Relaxed structures: I4/mmm Sr3Ti2O7(001) on I-42m Cu2HgGeS4(001)

2 cells of Sr3Ti2O7(001) on 1 of Cu2HgGeS4(001), with [110] along [100]; the film is strained by −0.3% and −0.3% in the plane and +0.4% along its normal. The learned potential PET-MAD placed the film on the substrate, for up to three pairs of terminations. DFT then relaxed up to 6 Å on each side of the interface, with the rest of the substrate held and the rest of the film rigid, and the same atoms of each slab alone.

The interface (10 Cu, 5 Ge, 5 Hg, 28 O, 20 S, 12 Sr and 8 Ti atoms), relaxed in r2SCAN+rVV10:
88
Lattice="5.4911 0 0 0 5.4911 0 0 0 60.48" pbc="T T F"
Cu 0.001 2.759 7.924
S 3.838 1.435 8.055
S 1.667 4.066 8.055
Hg 5.489 0 9.39
Ge 2.746 2.746 9.519
S 1.494 1.497 10.912
S 4.003 3.991 10.913
Cu 0.002 2.743 12.099
Cu 2.748 5.487 12.087
S 4.255 1.236 13.288
S 1.236 4.255 13.288
Ge 0 0 14.703
Hg 2.746 2.746 14.703
S 1.236 1.236 16.118
S 4.255 4.255 16.118
Cu 2.746 0 17.313
Cu 0 2.746 17.313
S 3.981 1.51 18.508
S 1.51 3.981 18.508
Hg 0 0 19.923
Ge 2.746 2.746 19.923
S 1.51 1.51 21.338
S 3.981 3.981 21.338
Cu 2.746 0 22.533
Cu 0 2.746 22.533
S 4.255 1.236 23.728
S 1.236 4.255 23.728
Ge 0 0 25.143
Hg 2.746 2.746 25.143
S 1.236 1.236 26.558
S 4.255 4.255 26.558
Cu 0.011 2.755 27.749
Cu 2.744 5.489 27.752
S 3.993 1.509 28.924
S 1.491 4.005 28.957
Ge 2.727 2.733 30.326
Hg 5.415 5.478 30.408
S 1.633 1.399 31.751
S 3.962 3.913 31.782
Cu 5.338 2.361 32.614
O 5.036 2.092 34.505
O 2.224 4.917 34.613
Sr 2.349 2.177 34.685
Sr 5.052 4.94 34.705
O 3.593 0.861 36.514
Ti 5.058 2.163 36.535
O 0.986 3.433 36.513
O 3.749 3.599 36.485
Ti 2.298 4.914 36.458
O 0.828 0.706 36.559
Sr 2.294 2.156 38.485
O 5.019 2.165 38.47
O 2.293 4.884 38.5
Sr 5.033 4.9 38.489
O 0.913 0.779 40.434
O 3.659 0.779 40.435
O 0.914 3.525 40.435
O 3.659 3.524 40.434
Ti 5.032 2.153 40.464
Ti 2.287 4.898 40.464
Sr 2.287 2.153 42.243
Sr 5.032 4.899 42.243
O 5.032 2.153 42.427
O 2.287 4.898 42.427
O 2.287 2.15 44.728
O 5.032 4.895 44.728
Sr 5.032 2.153 44.912
Sr 2.287 4.899 44.912
O 0.913 0.779 46.72
O 3.659 0.778 46.72
Ti 2.287 2.152 46.691
O 0.913 3.524 46.72
O 3.659 3.525 46.72
Ti 5.032 4.897 46.691
Sr 5.038 2.156 48.649
Sr 2.292 4.902 48.649
O 2.286 2.148 48.664
O 5.031 4.893 48.664
O 0.913 0.776 50.635
O 3.658 0.776 50.634
O 0.913 3.521 50.634
O 3.659 3.522 50.635
Ti 2.293 2.156 50.674
Ti 5.038 4.902 50.674
Sr 5.04 2.158 52.391
Sr 2.295 4.904 52.391
O 2.284 2.146 52.588
O 5.03 4.892 52.588

The strained slab of I4/mmm Sr3Ti2O7(001) alone (28 O, 12 Sr and 8 Ti atoms), relaxed in r2SCAN+rVV10:
48
Lattice="5.4911 0 0 0 5.4911 0 0 0 32" pbc="T T F"
O 5.041 2.144 6.986
O 2.294 4.889 6.986
Sr 2.293 2.146 7.183
Sr 5.038 4.891 7.183
O 0.889 0.739 8.944
O 3.634 0.804 8.943
Ti 5.039 2.146 8.904
O 0.954 3.484 8.944
O 3.699 3.549 8.943
Ti 2.293 4.891 8.904
Sr 2.294 2.144 10.921
O 5.039 2.144 10.907
O 2.295 4.89 10.907
Sr 5.039 4.89 10.922
O 0.92 0.771 12.856
O 3.667 0.771 12.857
Ti 5.04 2.145 12.885
O 0.921 3.517 12.857
O 3.666 3.516 12.856
Ti 2.294 4.89 12.885
Sr 2.294 2.145 14.664
Sr 5.04 4.891 14.664
O 5.04 2.145 14.848
O 2.294 4.89 14.848
O 2.294 2.142 17.15
O 5.04 4.887 17.15
Sr 5.04 2.145 17.333
Sr 2.294 4.891 17.333
O 0.921 0.771 19.142
O 3.667 0.77 19.141
Ti 2.294 2.144 19.113
O 0.921 3.516 19.141
O 3.666 3.517 19.142
Ti 5.04 4.889 19.113
O 2.293 2.14 21.085
Sr 5.045 2.148 21.071
Sr 2.3 4.894 21.071
O 5.039 4.885 21.085
O 0.921 0.768 23.057
O 3.666 0.768 23.055
Ti 2.3 2.148 23.096
O 0.92 3.513 23.055
O 3.667 3.514 23.057
Ti 5.046 4.894 23.096
Sr 5.048 2.15 24.813
Sr 2.302 4.896 24.813
O 2.292 2.138 25.01
O 5.038 4.884 25.01
